Relaxed structures: Pm-3m Ni3Si(111) on Pm-3m Ni3Ge(111)

1 cell of Ni3Si(111) on 1 of Ni3Ge(111), with [01-1] along [10-1]; the film is strained by +1.9% and +1.9% in the plane and −1.0% along its normal. The learned potential PET-MAD placed the film on the substrate, for up to three pairs of terminations. DFT then relaxed up to 6 Å on each side of the interface, with the rest of the substrate held and the rest of the film rigid, and the same atoms of each slab alone.

The interface (6 Ge, 36 Ni and 6 Si atoms), relaxed in r2SCAN+rVV10:
48
Lattice="4.9824 0 0 -2.4912 4.3149 0 0 0 35.84" pbc="T T F"
Ge 2.489 1.442 6.929
Ni 0.001 1.446 7.04
Ni -1.238 3.596 7.044
Ni 1.247 3.598 7.039
Ni 1.247 0.727 9.03
Ni 3.725 0.725 9.027
Ge 0.002 2.878 9.021
Ni 2.49 2.872 9.03
Ni 2.489 0.001 11.048
Ni 1.246 2.159 11.049
Ni 3.736 2.156 11.047
Ge 0 0.002 11.054
Ni 0 1.44 13.082
Ge 2.49 1.439 13.07
Ni -1.249 3.595 13.081
Ni 1.242 3.598 13.081
Ni 1.248 0.717 15.107
Ni 3.735 0.722 15.107
Ge 0 2.877 15.111
Ni 2.488 2.873 15.106
Ni 1.254 2.149 17.147
Ni 3.724 2.155 17.147
Ge -2.49 4.314 17.118
Ni 2.495 0.014 17.15
Ni -0.006 1.447 19.141
Si 2.492 1.438 19.125
Ni -1.233 3.592 19.143
Ni 1.238 3.583 19.143
Ni 1.243 0.722 21.102
Ni 3.734 0.715 21.102
Si 0.001 2.875 21.099
Ni 2.495 2.877 21.105
Ni -1.243 2.154 23.071
Ni 1.245 2.157 23.071
Si -2.491 4.314 23.076
Ni -0.003 4.31 23.07
Ni 0 1.439 25.048
Si 2.488 1.44 25.034
Ni -1.246 3.592 25.048
Ni 1.242 3.595 25.045
Ni 1.243 0.716 27
Ni 3.73 0.721 26.994
Si 0 2.881 27.031
Ni 2.483 2.871 26.995
Ni -1.227 2.17 28.945
Si 2.484 4.313 28.935
Ni 1.225 2.17 28.95
Ni -0.003 4.297 28.951

The slab of Pm-3m Ni3Ge(111) alone (6 Ge and 18 Ni atoms), relaxed in r2SCAN+rVV10:
24
Lattice="4.9824 0 0 -2.4912 4.3149 0 0 0 24" pbc="T T F"
Ge 2.489 1.442 6.866
Ni 0.001 1.446 6.976
Ni -1.238 3.596 6.981
Ni 1.247 3.598 6.975
Ni 1.247 0.727 8.967
Ni 3.725 0.725 8.963
Ge 0.002 2.878 8.957
Ni 2.49 2.872 8.966
Ge 0 0.002 10.99
Ni 2.489 0.001 10.984
Ni 1.246 2.159 10.985
Ni 3.736 2.156 10.983
Ni -0.003 1.443 13.02
Ge 2.489 1.44 13.017
Ni -1.249 3.597 13.019
Ni 1.24 3.597 13.02
Ni 1.241 0.719 15.045
Ni 3.736 0.719 15.048
Ni 2.489 2.881 15.045
Ge -0.003 2.879 15.053
Ni 2.484 0.003 17.039
Ni 1.234 2.164 17.032
Ni 3.73 2.162 17.039
Ge 4.975 0.004 17.164

The strained slab of Pm-3m Ni3Si(111) alone (18 Ni and 6 Si atoms), relaxed in r2SCAN+rVV10:
24
Lattice="4.9824 0 0 -2.4912 4.3149 0 0 0 23.04" pbc="T T F"
Ni 0.008 1.446 6.615
Si 2.498 1.432 6.621
Ni -1.219 3.579 6.622
Ni 1.241 3.58 6.615
Si 0.005 2.871 8.542
Ni 1.243 0.711 8.569
Ni 3.744 0.711 8.567
Ni 2.495 2.878 8.57
Ni -1.239 2.154 10.528
Ni 1.247 2.153 10.528
Si -2.489 4.311 10.545
Ni 0.002 4.305 10.528
Ni 0.003 1.435 12.505
Si 2.492 1.437 12.491
Ni -1.243 3.588 12.505
Ni 1.246 3.591 12.503
Ni 1.246 0.712 14.457
Ni 3.734 0.717 14.452
Si 0.003 2.877 14.488
Ni 2.487 2.867 14.453
Ni -1.224 2.166 16.402
Ni 1.228 2.166 16.408
Ni 0.001 4.293 16.408
Si 2.488 4.309 16.392
